Relaxed structures: Fm-3m HfN(100) on F-43m CdTe(110)

6 cells of HfN(100) on 2 of CdTe(110), with [011] along [001]; the film is strained by +2.2% and −3.6% in the plane and +0.4% along its normal. The learned potential PET-MAD placed the film on the substrate, for up to three pairs of terminations. DFT then relaxed up to 6 Å on each side of the interface, with the rest of the substrate held and the rest of the film rigid, and the same atoms of each slab alone.

The strained slab of Fm-3m HfN(100) alone (36 Hf and 36 N atoms), relaxed in r2SCAN+rVV10:
72
Lattice="0 6.5269 0 -9.2304 0 0 0 0 25.6" pbc="T T F"
N -6.979 0.46 7.073
N -3.902 0.46 7.073
N -0.826 0.46 7.073
N -6.979 3.724 7.073
N -3.903 3.724 7.073
N -0.826 3.724 7.073
Hf -8.518 2.092 7.256
Hf -5.441 2.092 7.256
Hf -2.364 2.092 7.256
Hf -8.518 5.355 7.256
Hf -5.441 5.355 7.256
Hf -2.364 5.355 7.256
Hf -6.979 0.46 9.45
Hf -3.903 0.46 9.45
Hf -0.826 0.461 9.45
N -8.518 2.092 9.358
N -5.441 2.092 9.358
N -2.364 2.092 9.358
Hf -6.98 3.724 9.45
Hf -3.903 3.724 9.45
Hf -0.826 3.724 9.45
N -8.518 5.356 9.358
N -5.441 5.356 9.358
N -2.364 5.356 9.358
Hf -8.518 2.092 11.611
Hf -5.441 2.092 11.611
Hf -2.364 2.092 11.611
Hf -8.518 5.356 11.611
Hf -5.441 5.356 11.611
Hf -2.364 5.356 11.611
N -6.98 0.461 11.725
N -3.903 0.461 11.725
N -0.826 0.461 11.725
N -6.98 3.724 11.725
N -3.903 3.724 11.725
N -0.826 3.724 11.725
Hf -6.98 0.461 13.926
Hf -3.903 0.461 13.926
Hf -0.826 0.461 13.926
N -8.518 2.092 13.926
N -5.441 2.092 13.926
N -2.365 2.092 13.926
Hf -6.98 3.724 13.926
Hf -3.903 3.724 13.926
Hf -0.826 3.724 13.926
N -8.518 5.356 13.926
N -5.441 5.356 13.926
N -2.365 5.356 13.926
N -6.977 0.46 16.2
N -3.9 0.46 16.2
N -0.823 0.46 16.2
Hf -8.517 2.091 16.179
Hf -5.44 2.091 16.179
Hf -2.363 2.091 16.179
N -6.977 3.723 16.2
N -3.9 3.723 16.2
N -0.823 3.723 16.2
Hf -8.517 5.354 16.179
Hf -5.44 5.354 16.179
Hf -2.363 5.354 16.179
Hf -6.975 0.46 18.344
Hf -3.898 0.46 18.344
Hf -0.821 0.46 18.344
Hf -6.975 3.723 18.344
Hf -3.898 3.723 18.344
Hf -0.821 3.723 18.344
N -8.512 2.091 18.546
N -5.435 2.091 18.546
N -2.359 2.091 18.546
N -8.512 5.355 18.546
N -5.435 5.355 18.546
N -2.359 5.355 18.546
